Relaxed point defects in ScIn2Tl3Se6 (P-3m1)

Each is one defect in a periodic cell, named by the atoms that it adds and removes. Nearby atoms may have rearranged, and its site needn't be the most stable one. Unless it was free, the lattice is the bulk crystal's, which may come from another functional.

Sc in place of one Se atom (In14Sc8Se41Tl21, charge +5), loosely relaxed in r2SCAN+rVV10:
84
Lattice="7.976 6.9074 0 9.97 -3.4537 0 -3.988 0 -22.9522" pbc="T T T"
Se 3.968 -2.302 -21.512
Se -2.022 1.176 -21.531
Se 1.957 1.185 -21.487
Se 5.935 1.16 -21.509
Se 9.934 1.169 -21.491
Se 3.964 4.613 -21.487
Se 7.953 4.624 -21.475
Tl 2.034 -1.133 -19.353
Tl 5.95 5.822 -19.351
Tl 5.955 -1.148 -19.319
Tl -0.066 2.316 -19.308
Tl 3.947 2.305 -19.263
Tl 7.877 2.297 -19.341
Tl 11.932 2.287 -19.302
Se 0.105 -0.048 -16.855
Se 9.814 3.437 -16.914
Se 1.853 3.422 -16.789
Se 5.89 3.656 -16.802
Se 4.055 -0.027 -16.733
Se 7.851 0.02 -16.737
Se 13.88 3.499 -16.745
In 8.083 -2.376 -15.646
In 11.744 4.5 -15.482
In 5.899 1.408 -15.445
In 2.031 1.134 -15.305
In 9.864 1.209 -15.339
In 3.8 4.59 -15.328
In 7.969 4.626 -15.263
Se 11.876 2.328 -13.76
Se 2.062 -1.157 -13.738
Se 9.809 -1.157 -13.717
Se 3.941 2.31 -13.721
Se 7.849 2.299 -13.747
Se 5.903 5.915 -13.707
Sc 8.236 -2.441 -12.162
Tl 4.298 -0.068 -11.521
Tl 9.906 3.377 -11.513
Tl 1.943 3.363 -11.409
Tl 5.916 3.617 -11.415
Tl 7.815 0.367 -11.185
Tl 13.532 3.414 -11.234
Tl 0.591 -0.292 -11.118
Se 8.042 -2.336 -9.498
Se 9.91 1.16 -9.272
Se 3.906 4.682 -9.266
Se 2.14 1.099 -9.214
Se 5.962 1.251 -9.171
Se 8.019 4.591 -9.158
Se 11.905 4.641 -9.179
In 10.001 -1.143 -7.766
In 5.904 -1.1 -7.653
In 5.976 5.74 -7.711
In 11.974 2.36 -7.593
In 3.987 2.336 -7.504
In 7.993 2.27 -7.55
In 9.935 5.773 -7.492
Se 7.971 -0.084 -6.256
Se 11.919 0.023 -6.191
Se -0.072 0.072 -6.226
Se 14.014 3.493 -6.234
Se 3.978 0.018 -6.072
Se 9.97 3.435 -6.085
Se 5.981 3.497 -6.139
Tl 7.941 -2.29 -3.756
Tl 13.922 1.182 -3.764
Tl 9.921 1.128 -3.728
Tl 1.939 1.166 -3.746
Tl 6.008 1.154 -3.741
Tl 11.982 4.604 -3.737
Tl 7.96 4.662 -3.741
Se 5.953 -1.142 -1.494
Se 9.933 -1.15 -1.503
Se 3.967 2.315 -1.537
Se 7.954 2.326 -1.512
Se 11.927 2.31 -1.516
Se 15.916 2.302 -1.511
Se 9.961 5.755 -1.513
Sc 11.93 0.015 -0.053
Sc 3.964 0.023 -0.044
Sc 7.94 0.014 -0.041
Sc 5.952 3.469 -0.04
Sc 9.939 3.46 -0.036
Sc 13.93 3.461 -0.038
Sc 17.927 3.453 -0.047

Sc in place of one Se atom (In14Sc8Se41Tl21, charge -1), loosely relaxed in r2SCAN+rVV10:
84
Lattice="7.976 6.9074 0 9.97 -3.4537 0 -3.988 0 -22.9522" pbc="T T T"
Sc 3.965 -0.008 -22.928
Sc 7.929 -0.018 -22.935
Se 7.946 4.568 -21.559
Se 3.966 -2.321 -21.464
Se -2.026 1.127 -21.487
Se 1.969 1.147 -21.479
Se 9.927 1.109 -21.5
Se 5.944 1.163 -21.458
Se 3.953 4.63 -21.533
Tl 1.882 -1.185 -19.235
Tl 11.852 2.25 -19.194
Tl 3.98 2.403 -19.178
Tl 5.981 5.691 -19.194
Tl -0.056 2.225 -19.125
Tl 5.951 -1.107 -18.96
Tl 8.02 2.333 -18.953
Se 3.688 0.121 -17.109
Se 13.879 3.215 -17.097
Se -0.074 -0.12 -16.762
Se 8.117 0.049 -16.807
Se 1.906 3.394 -16.795
Se 5.965 3.436 -16.791
Se 10.067 3.556 -16.756
In 7.76 -2.774 -15.353
In 5.454 1.179 -15.356
In 10.204 1.359 -15.293
In 3.925 4.533 -15.322
In 8.032 4.484 -15.262
In 4.357 -1.995 -15.16
In 1.773 1.113 -15.25
Sc 7.621 -0.182 -14.251
Se 3.612 2.333 -13.679
Se 1.916 -1.085 -13.65
Se 8.224 2.311 -13.563
Se 12.138 2.324 -13.646
Se 5.965 5.36 -13.64
Se 9.976 -1.021 -13.492
Tl 14.228 3.95 -12.182
Tl 4.205 -0.053 -11.814
Tl -0.054 -0.059 -11.494
Tl 11.948 0.161 -11.412
Tl 5.884 3.291 -11.407
Tl 10.127 3.519 -11.441
Tl 7.852 -0.015 -11.063
Se 2.05 1.098 -9.274
Se 9.841 1.124 -9.192
Se 7.941 4.535 -9.174
Se 4.031 4.65 -9.156
Se 7.926 -2.297 -9.125
Se 12.06 4.611 -9.148
Se 5.948 1.094 -9.039
In 9.964 -1.217 -7.709
In 11.996 2.335 -7.663
In 9.995 5.727 -7.732
In 3.929 2.308 -7.644
In 7.942 2.284 -7.564
In 5.992 5.713 -7.602
In 5.972 -1.176 -7.5
Se 11.898 -0.002 -6.19
Se 0.026 -0.038 -6.142
Se 3.912 -0.008 -6.057
Se 9.983 3.438 -6.13
Se 8 -0.032 -6.029
Se 5.942 3.429 -6.038
Se 13.962 3.406 -6.02
Tl 7.992 -2.336 -3.788
Tl 5.95 1.094 -3.791
Tl 13.891 1.09 -3.756
Tl 1.949 1.163 -3.788
Tl 9.961 1.158 -3.79
Tl 7.968 4.588 -3.822
Tl 11.944 4.59 -3.781
Se 5.981 -1.186 -1.491
Se 9.929 -1.15 -1.478
Se 3.948 2.271 -1.486
Se 7.944 2.272 -1.508
Se 11.935 2.268 -1.494
Se 15.919 2.267 -1.52
Se 9.941 5.753 -1.525
Sc 3.961 -0.031 -0.021
Sc 5.943 3.436 -0.023
Sc 9.935 3.431 -0.032
Sc 13.93 3.423 -0.016
Sc 17.922 3.451 -0.023

Sc in place of one Se atom (In14Sc8Se41Tl21, charge -3), loosely relaxed in r2SCAN+rVV10:
84
Lattice="7.976 6.9074 0 9.97 -3.4537 0 -3.988 0 -22.9522" pbc="T T T"
Sc 7.939 -0.027 -22.934
Se 3.96 4.636 -21.552
Se 7.96 4.58 -21.618
Se 3.928 -2.324 -21.531
Se -2.017 1.117 -21.489
Se 9.939 1.111 -21.524
Se 2.006 1.157 -21.535
Se 5.958 1.154 -21.511
Tl 1.78 -1.1 -19.155
Tl 11.807 2.277 -19.158
Tl 4.092 2.456 -19.077
Tl 6.045 5.599 -19.123
Tl 5.824 -1.182 -19.006
Tl -0.038 2.168 -18.997
Tl 8.025 2.33 -18.93
Se 3.66 0.194 -17.162
Se 13.937 3.131 -17.158
Se 7.909 -0.084 -17.141
Se 2.011 3.378 -16.904
Se 9.966 3.656 -16.848
Se 6.037 3.346 -16.664
Se -0.164 -0.112 -16.636
In 10.322 1.437 -15.391
In 7.579 -2.617 -15.277
In 4.244 -2.08 -15.3
In 5.495 0.947 -15.322
In 1.742 1.136 -15.256
In 3.991 4.508 -15.344
In 8.021 4.479 -15.116
Sc 8.071 0.093 -14.48
Se 3.654 2.293 -13.722
Se 1.969 -1.088 -13.594
Se 12.237 2.359 -13.647
Se 5.927 5.48 -13.622
Se 9.968 -1.259 -13.307
Se 7.973 2.413 -13.23
Tl 4.296 -0.061 -11.912
Tl 14.156 3.839 -11.856
Tl -0.049 -0.191 -11.507
Tl 11.933 0.162 -11.519
Tl 5.732 3.344 -11.462
Tl 10.157 3.476 -11.522
Tl 7.882 -0.058 -11.173
Se 2.033 1.112 -9.262
Se 9.868 1.123 -9.167
Se 7.956 -2.316 -9.06
Se 5.952 1.114 -9.062
Se 7.935 4.511 -9.111
Se 12.038 4.632 -9.126
Se 3.979 4.709 -9.114
In 9.984 -1.191 -7.684
In 3.928 2.311 -7.679
In 9.974 5.746 -7.719
In 7.949 2.283 -7.568
In 11.969 2.342 -7.635
In 5.983 5.716 -7.573
In 5.968 -1.163 -7.517
Se 0.029 -0.021 -6.096
Se 3.919 0.006 -6.059
Se 11.919 -0.007 -6.149
Se 9.986 3.444 -6.09
Se 7.986 -0.014 -6.013
Se 5.922 3.427 -6.029
Se 13.955 3.433 -5.983
Tl 7.993 -2.32 -3.794
Tl 5.939 1.111 -3.796
Tl 9.971 1.148 -3.792
Tl 13.901 1.108 -3.768
Tl 1.966 1.164 -3.786
Tl 7.966 4.589 -3.812
Tl 11.939 4.607 -3.786
Se 5.982 -1.177 -1.537
Se 9.952 -1.16 -1.5
Se 3.961 2.282 -1.505
Se 7.956 2.281 -1.547
Se 11.934 2.262 -1.522
Se 15.931 2.268 -1.549
Se 9.94 5.763 -1.54
Sc 3.977 -0.014 -0.033
Sc 7.962 -0.009 -0.012
Sc 5.958 3.438 -0.031
Sc 9.941 3.437 -0.048
Sc 13.931 3.42 -0.048
Sc 17.921 3.456 -0.021

Sc in place of one Se atom (In14Sc8Se41Tl21, charge +2, atomic moments summing to 0.6 μB), loosely relaxed in r2SCAN+rVV10:
84
Lattice="7.976 6.9074 0 9.97 -3.4537 0 -3.988 0 -22.9522" pbc="T T T"
Se 4.01 -2.389 -21.54
Se 2.052 1.101 -21.506
Se 5.981 1.099 -21.518
Se 9.998 1.081 -21.537
Se 4.043 4.521 -21.481
Se 8.066 4.532 -21.51
Se -1.971 1.087 -21.416
Tl 7.954 2.139 -19.361
Tl 11.956 2.162 -19.398
Tl 2.087 -1.172 -19.299
Tl 5.89 -1.216 -19.316
Tl 6.145 5.551 -19.302
Tl 0.073 2.249 -19.236
Tl 4.022 2.208 -19.232
Se 14.077 3.159 -17.157
Se 9.875 3.301 -17.066
Se 7.864 -0.25 -17.033
Se 0.102 -0.12 -16.934
Se 1.989 3.448 -16.751
Se 6.15 3.126 -16.731
Se 3.905 -0.055 -16.585
In 12.007 4.289 -16.115
In 7.995 -2.559 -15.578
In 9.764 0.974 -15.602
In 4.201 4.305 -15.411
In 7.996 4.569 -15.303
In 1.651 1.287 -15.16
In 6.434 0.999 -14.921
Sc 4.044 -0.283 -13.931
Se 5.908 5.686 -13.877
Se 9.535 -1.096 -13.807
Se 8.557 2.435 -13.711
Se 12.745 4.118 -13.689
Se 1.584 -0.904 -13.499
Se 3.712 2.388 -13.486
Tl 7.544 0.002 -11.7
Tl 10.291 3.577 -11.479
Tl 11.734 0.139 -11.378
Tl 6.073 3.457 -11.423
Tl -0.179 0.113 -11.268
Tl 14.129 3.485 -11.098
Tl 4.048 0.067 -10.937
Se 2.036 1.208 -9.234
Se 4.018 4.594 -9.187
Se 8.03 4.643 -9.162
Se 5.997 1.205 -9.061
Se 9.904 1.195 -9.088
Se 12.055 4.665 -9.054
Se 7.974 -2.153 -9.012
In 1.996 -1.126 -7.59
In 4.023 2.322 -7.573
In 11.96 2.284 -7.601
In 6.014 5.796 -7.621
In 9.944 -1.051 -7.517
In 8.019 2.372 -7.526
In 6.004 -1.116 -7.437
Se 0.031 0.043 -6.098
Se 11.997 -0.01 -6.091
Se 13.966 3.394 -6.054
Se 6.013 3.509 -6.065
Se 3.957 0.031 -6.042
Se 10.02 3.477 -6.042
Se 7.974 0.061 -5.946
Tl 7.994 -2.347 -3.783
Tl 2.004 1.136 -3.755
Tl 10.023 1.14 -3.754
Tl 13.988 1.105 -3.758
Tl 5.967 1.177 -3.762
Tl 8.035 4.611 -3.795
Tl 12.003 4.583 -3.78
Se 6.012 -1.201 -1.511
Se 10.002 -1.227 -1.484
Se 4 2.232 -1.459
Se 11.996 2.234 -1.495
Se 16.007 2.224 -1.5
Se 8.023 2.251 -1.517
Se 10.023 5.709 -1.469
Sc 8.001 -0.063 -0.063
Sc 14.002 3.381 -0.072
Sc 4.036 -0.058 -0.012
Sc 11.983 -0.073 -0.025
Sc 6.026 3.382 -0.047
Sc 10.02 3.4 -0.045
Sc 8.023 6.836 -0.018

Sc in place of one Se atom (In14Sc8Se41Tl21, charge +4, atomic moments summing to 0.6 μB), loosely relaxed in r2SCAN+rVV10:
84
Lattice="7.976 6.9074 0 9.97 -3.4537 0 -3.988 0 -22.9522" pbc="T T T"
Se 3.962 -2.293 -21.505
Se -2.016 1.181 -21.533
Se 1.95 1.191 -21.489
Se 5.929 1.152 -21.511
Se 9.932 1.174 -21.483
Se 3.963 4.62 -21.495
Se 7.95 4.629 -21.471
Tl 5.961 -1.156 -19.31
Tl 2.012 -1.113 -19.329
Tl -0.071 2.327 -19.283
Tl 3.948 2.318 -19.267
Tl 7.861 2.284 -19.33
Tl 11.947 2.294 -19.293
Tl 5.946 5.83 -19.338
Se 9.813 3.409 -16.987
Se 0.03 -0.01 -16.85
Se 4.069 -0.015 -16.809
Se 7.858 0.007 -16.761
Se 1.875 3.423 -16.806
Se 5.881 3.649 -16.823
Se 13.901 3.482 -16.748
In 11.751 4.487 -15.562
In 8.028 -2.34 -15.526
In 5.911 1.394 -15.469
In 2.028 1.112 -15.355
In 9.87 1.189 -15.355
In 3.814 4.583 -15.299
In 7.979 4.624 -15.322
Se 2.099 -1.205 -13.859
Se 3.944 2.269 -13.759
Se 7.864 2.305 -13.8
Se 11.865 2.329 -13.794
Se 9.892 -1.164 -13.7
Se 5.962 5.832 -13.669
Sc 8.243 -2.446 -12.195
Tl 4.251 -0.122 -11.529
Tl 9.878 3.386 -11.485
Tl 1.973 3.399 -11.401
Tl 5.896 3.581 -11.391
Tl 13.536 3.397 -11.252
Tl 0.723 -0.28 -11.185
Tl 7.789 0.373 -11.216
Se 8.053 -2.334 -9.51
Se 5.941 1.231 -9.156
Se 9.946 1.168 -9.239
Se 11.886 4.643 -9.175
Se 3.918 4.662 -9.206
Se 2.133 1.181 -9.119
Se 7.981 4.594 -9.149
In 5.917 -1.107 -7.678
In 10.003 -1.128 -7.721
In 5.966 5.743 -7.701
In 7.986 2.291 -7.576
In 11.954 2.352 -7.58
In 1.949 -1.117 -7.499
In 3.974 2.339 -7.446
Se 7.964 -0.064 -6.25
Se -0.087 0.066 -6.199
Se 14.005 3.508 -6.229
Se 3.988 -0.009 -6.05
Se 11.909 0.049 -6.1
Se 5.984 3.489 -6.103
Se 9.955 3.451 -6.078
Tl 7.937 -2.281 -3.763
Tl 1.941 1.155 -3.752
Tl 6.01 1.152 -3.754
Tl 13.929 1.206 -3.778
Tl 9.9 1.136 -3.742
Tl 11.975 4.592 -3.743
Tl 7.96 4.667 -3.741
Se 5.948 -1.144 -1.49
Se 9.932 -1.145 -1.498
Se 3.965 2.322 -1.537
Se 7.947 2.334 -1.499
Se 11.925 2.309 -1.504
Se 15.917 2.314 -1.498
Se 9.962 5.753 -1.499
Sc 11.93 0.018 -0.052
Sc 9.949 -3.448 -0.044
Sc 3.963 0.027 -0.044
Sc 7.933 0.019 -0.04
Sc 5.95 3.474 -0.039
Sc 9.939 3.458 -0.029
Sc 13.926 3.464 -0.03

Sc in place of one Se atom (In14Sc8Se41Tl21, charge -2, atomic moments summing to 0.6 μB), relaxed in r2SCAN+rVV10:
84
Lattice="7.976 6.9074 0 9.97 -3.4537 0 -3.988 0 -22.9522" pbc="T T T"
Sc 7.933 -0.056 -22.939
Sc 13.929 3.435 -22.947
Se 7.954 4.562 -21.572
Se 3.921 -2.339 -21.505
Se -2.02 1.098 -21.463
Se 5.951 1.131 -21.517
Se 9.918 1.092 -21.512
Se 2.002 1.151 -21.518
Se 3.953 4.602 -21.517
Tl 1.812 -1.079 -19.206
Tl 11.803 2.23 -19.25
Tl 5.857 -1.165 -19.07
Tl 4.098 2.381 -19.12
Tl 6.022 5.592 -19.134
Tl -0.042 2.191 -19.01
Tl 7.923 2.276 -19.034
Se 13.874 3.177 -17.158
Se 7.902 -0.088 -17.088
Se 3.704 0.111 -17.078
Se 2.057 3.339 -16.923
Se 9.898 3.602 -16.949
Se -0.14 -0.112 -16.681
Se 6.021 3.314 -16.621
In 4.032 -2.198 -15.542
In 10.312 1.383 -15.469
In 7.626 -2.584 -15.44
In 4.003 4.503 -15.305
In 5.475 0.945 -15.18
In 1.745 1.162 -15.229
In 8.009 4.501 -15.124
Sc 8.087 0.099 -14.425
Se 12.236 2.51 -13.764
Se 2.089 -1.122 -13.725
Se 3.644 2.337 -13.67
Se 5.935 5.53 -13.599
Se 9.985 -1.27 -13.293
Se 8.007 2.463 -13.273
Tl 6.278 -2.584 -12.494
Tl -0.026 -0.205 -11.47
Tl 4.105 0.053 -11.464
Tl 11.941 0.319 -11.521
Tl 5.769 3.385 -11.454
Tl 10.178 3.529 -11.5
Tl 7.922 0.067 -11.105
Se 2.054 1.134 -9.266
Se 7.955 -2.334 -9.136
Se 9.891 1.133 -9.117
Se 7.959 4.48 -9.11
Se 12.053 4.595 -9.103
Se 3.976 4.657 -9.067
Se 5.973 1.122 -9.011
In 9.947 -1.207 -7.692
In 9.992 5.725 -7.722
In 3.939 2.317 -7.607
In 11.996 2.314 -7.572
In 5.997 5.705 -7.602
In 5.978 -1.185 -7.524
In 7.97 2.284 -7.506
Se 0.035 -0.035 -6.138
Se 11.891 -0.046 -6.105
Se 10 3.437 -6.051
Se 3.92 -0.006 -6.05
Se 7.981 -0.049 -6.009
Se 5.95 3.434 -5.982
Se 13.986 3.424 -5.978
Tl 8.01 -2.349 -3.773
Tl 1.951 1.121 -3.783
Tl 5.939 1.092 -3.793
Tl 9.959 1.134 -3.774
Tl 13.894 1.092 -3.757
Tl 7.975 4.597 -3.792
Tl 11.954 4.589 -3.766
Se 5.975 -1.196 -1.513
Se 9.943 -1.186 -1.479
Se 11.929 2.247 -1.501
Se 3.952 2.257 -1.493
Se 7.948 2.272 -1.528
Se 15.924 2.254 -1.515
Se 9.943 5.743 -1.497
Sc 3.972 -0.032 -0.014
Sc 7.948 -0.025 -0.012
Sc 5.951 3.42 -0.026
Sc 9.94 3.421 -0.039
Sc 13.922 3.406 -0.034

Sc in place of one Tl atom (In14Sc8Se42Tl20, charge +2), loosely relaxed in r2SCAN+rVV10:
84
Lattice="7.976 6.9074 0 9.97 -3.4537 0 -3.988 0 -22.9522" pbc="T T T"
Sc 5.986 3.438 -22.943
Sc 9.959 3.457 -22.94
Se 3.971 -2.306 -21.491
Se -1.99 1.175 -21.491
Se 1.986 1.159 -21.474
Se 4.003 4.594 -21.485
Se 5.982 1.131 -21.443
Se 9.979 1.16 -21.449
Se 7.959 4.628 -21.446
Tl 5.913 -1.237 -19.181
Tl 1.993 -1.139 -19.177
Tl 0.012 2.315 -19.175
Tl 3.981 2.291 -19.175
Tl 7.976 2.315 -19.155
Tl 12.049 2.301 -19.189
Tl 5.932 5.841 -19.199
Se 7.819 -0.115 -16.863
Se -0.071 0.018 -16.753
Se 10.133 3.419 -16.835
Se 5.923 3.642 -16.837
Se 3.999 -0.055 -16.732
Se 2.034 3.516 -16.737
Se 13.931 3.463 -16.53
In 9.83 1.051 -15.52
In 5.925 1.318 -15.491
In 8.099 4.564 -15.472
In 1.978 1.155 -15.298
In 7.919 -2.334 -15.069
In 11.998 4.594 -15.034
In 3.965 4.661 -15.038
Se 7.955 2.287 -13.995
Se 1.93 -1.198 -13.773
Se 9.927 -1.079 -13.804
Se 4.028 2.286 -13.767
Se 5.947 -1.288 -13.289
Se 12.092 2.352 -13.276
Se 5.879 5.845 -13.337
Tl 8.02 0.182 -11.527
Tl 9.788 3.338 -11.512
Tl 6.107 3.364 -11.531
Sc 13.954 3.452 -11.48
Tl 0.172 0.104 -11.441
Tl 3.862 0.096 -11.426
Tl 1.956 3.261 -11.43
Se 7.843 -2.364 -9.686
Se 12.068 4.501 -9.648
Se 4.018 4.713 -9.642
Se 5.948 1.161 -9.196
Se 8.043 4.652 -9.174
Se 10.012 1.074 -9.149
Se 1.997 1.152 -8.963
In 5.999 -1.215 -7.93
In 12.023 2.33 -7.891
In 5.944 5.762 -7.921
In 7.993 2.3 -7.656
In 4.036 2.15 -7.498
In 9.832 5.801 -7.46
In 10.115 -1.052 -7.428
Se 13.98 3.446 -6.428
Se 7.932 -0.064 -6.226
Se 10.045 3.435 -6.199
Se 5.966 3.503 -6.226
Se 4.048 -0.182 -6.137
Se -0.178 0.035 -6.108
Se 12.122 0.114 -6.089
Tl 7.88 -2.303 -3.762
Tl 1.997 1.135 -3.804
Tl 9.958 1.14 -3.782
Tl 5.985 1.159 -3.788
Tl 14.023 1.24 -3.779
Tl 12.014 4.526 -3.77
Tl 7.975 4.587 -3.777
Se 9.959 -1.163 -1.514
Se 5.965 -1.143 -1.47
Se 3.987 2.323 -1.516
Se 7.982 2.292 -1.481
Se 11.959 2.281 -1.473
Se 15.964 2.303 -1.466
Se 9.984 5.732 -1.509
Sc 0.007 -0.004 -0.019
Sc 3.983 0.012 -0.015
Sc 7.976 -0.003 -0.002
Sc 11.964 0.001 -0.007
Sc 5.981 3.454 -0.003

Tl in place of one Se atom (In14Sc7Se41Tl22, charge +1), relaxed in r2SCAN+rVV10:
84
Lattice="7.976 6.9074 0 9.97 -3.4537 0 -3.988 0 -22.9522" pbc="T T T"
Se 3.993 -2.319 -21.507
Se 1.996 1.141 -21.475
Se 5.966 1.147 -21.494
Se -1.98 1.169 -21.497
Se 9.953 1.156 -21.489
Se 3.991 4.618 -21.474
Se 7.981 4.605 -21.509
Tl 2.032 -1.201 -19.273
Tl 7.925 2.315 -19.275
Tl 6.021 5.799 -19.274
Tl 5.975 -1.161 -19.225
Tl 0.042 2.321 -19.211
Tl 3.961 2.34 -19.213
Tl 11.941 2.269 -19.218
Se 3.974 0.016 -16.957
Se 7.978 0.003 -16.959
Se 13.956 3.407 -16.955
Se 0.126 -0.054 -16.888
Se 9.865 3.386 -16.882
Se 5.961 3.585 -16.873
Se 1.984 3.455 -16.764
In 8.073 -2.371 -15.607
In 5.961 1.264 -15.598
In 11.875 4.545 -15.585
In 1.99 1.148 -15.259
In 9.95 1.144 -15.274
In 3.968 4.613 -15.245
In 7.972 4.595 -15.243
Se 2.1 -1.198 -13.784
Se 9.814 -1.151 -13.794
Se 4.024 2.201 -13.772
Se 7.862 2.207 -13.793
Se 11.982 2.418 -13.758
Se 5.956 5.872 -13.781
Tl 5.951 -1.181 -13.383
Tl 0.069 0.04 -11.471
Tl 9.953 3.412 -11.467
Tl 2.031 3.456 -11.446
Tl 5.98 3.51 -11.442
Tl 3.918 0.044 -11.224
Tl 8.071 0.11 -11.249
Tl 13.966 3.377 -11.198
Se 8 -2.31 -9.18
Se 5.983 1.165 -9.172
Se 7.996 4.614 -9.151
Se 1.963 1.176 -9.092
Se 10.035 1.162 -9.101
Se 3.977 4.567 -9.11
Se 11.953 4.601 -9.137
In 5.986 -1.154 -7.645
In 9.972 -1.146 -7.557
In 3.988 2.289 -7.567
In 7.992 2.315 -7.617
In 6.001 5.743 -7.615
In 9.958 5.756 -7.579
In 11.97 2.299 -7.537
Se -0.016 -0.015 -6.059
Se 4.001 -0.018 -6.088
Se 7.957 -0.004 -6.113
Se 5.996 3.447 -6.086
Se 9.964 3.459 -6.057
Se 13.978 3.457 -6.1
Se 11.969 -0.012 -6.011
Tl 7.97 -2.3 -3.769
Tl 1.997 1.117 -3.779
Tl 9.944 1.144 -3.775
Tl 13.973 1.149 -3.788
Tl 5.986 1.156 -3.772
Tl 7.965 4.59 -3.776
Tl 11.963 4.598 -3.775
Se 5.982 -1.156 -1.495
Se 9.972 -1.162 -1.5
Se 3.994 2.302 -1.493
Se 7.966 2.297 -1.472
Se 11.956 2.291 -1.506
Se 15.959 2.292 -1.484
Se 9.973 5.741 -1.482
Sc 0.009 -0.001 -0.024
Sc 3.988 0 -0.026
Sc 7.977 -0.01 -0.021
Sc 11.96 0.001 -0.03
Sc 9.965 3.446 -0.022
Sc 13.959 3.448 -0.034
Sc 5.978 3.452 -0.008

Tl in place of one Se atom (In14Sc7Se41Tl22, charge +3), relaxed in r2SCAN+rVV10:
84
Lattice="7.976 6.9074 0 9.97 -3.4537 0 -3.988 0 -22.9522" pbc="T T T"
Se 3.995 -2.314 -21.509
Se 5.961 1.15 -21.501
Se -1.987 1.166 -21.499
Se 1.991 1.162 -21.477
Se 9.974 1.165 -21.473
Se 3.989 4.6 -21.479
Se 7.982 4.61 -21.453
Tl 2.084 -1.16 -19.303
Tl 5.973 -1.169 -19.269
Tl 7.905 2.246 -19.303
Tl 5.974 5.82 -19.309
Tl -0.003 2.325 -19.231
Tl 3.975 2.282 -19.23
Tl 11.985 2.287 -19.235
Se 9.802 3.361 -16.95
Se 0.158 -0.083 -16.936
Se 5.941 3.617 -16.896
Se 4.065 -0.04 -16.786
Se 7.903 -0.05 -16.818
Se 1.995 3.446 -16.792
Se 13.936 3.508 -16.783
In 8.199 -2.443 -15.579
In 11.711 4.456 -15.573
In 5.97 1.397 -15.54
In 9.946 1.108 -15.312
In 2.017 1.151 -15.279
In 3.949 4.624 -15.25
In 7.96 4.594 -15.255
Se 2.064 -1.178 -13.792
Se 9.86 -1.166 -13.788
Se 7.922 2.217 -13.782
Se 11.952 2.393 -13.768
Se 5.956 5.841 -13.775
Se 4.013 2.231 -13.745
Tl 5.958 -1.18 -13.488
Tl 2.009 3.46 -11.457
Tl 6.009 3.502 -11.45
Tl 0.016 0.005 -11.447
Tl 9.948 3.466 -11.442
Tl 3.991 0.023 -11.19
Tl 7.978 0.016 -11.197
Tl 13.955 3.433 -11.181
Se 7.998 -2.309 -9.168
Se 2.064 1.132 -9.23
Se 9.933 1.125 -9.239
Se 5.983 1.187 -9.161
Se 7.984 4.617 -9.152
Se 11.968 4.598 -9.157
Se 3.989 4.653 -9.215
In 5.984 -1.148 -7.587
In 9.953 -1.135 -7.624
In 3.99 2.283 -7.6
In 7.987 2.327 -7.606
In 11.992 2.317 -7.606
In 6.004 5.748 -7.593
In 9.962 5.751 -7.597
Se 11.957 0.001 -6.176
Se 0.023 0.031 -6.116
Se 3.978 -0.012 -6.102
Se 7.972 0.015 -6.12
Se 9.986 3.427 -6.111
Se 13.977 3.449 -6.101
Se 5.963 3.455 -6.105
Tl 7.984 -2.291 -3.762
Tl 5.978 1.149 -3.761
Tl 9.978 1.142 -3.76
Tl 13.94 1.144 -3.761
Tl 2.004 1.177 -3.756
Tl 7.985 4.615 -3.776
Tl 11.963 4.601 -3.764
Se 5.977 -1.16 -1.487
Se 9.974 -1.158 -1.487
Se 3.993 2.301 -1.482
Se 7.978 2.305 -1.5
Se 11.963 2.306 -1.484
Se 15.948 2.288 -1.503
Se 9.976 5.754 -1.487
Sc 3.993 0.002 -0.016
Sc 7.972 -0.005 -0.034
Sc 11.963 0.005 -0.025
Sc 5.98 3.456 -0.022
Sc 9.967 3.451 -0.02
Sc 13.961 3.453 -0.024
Sc 7.979 6.901 -0.03
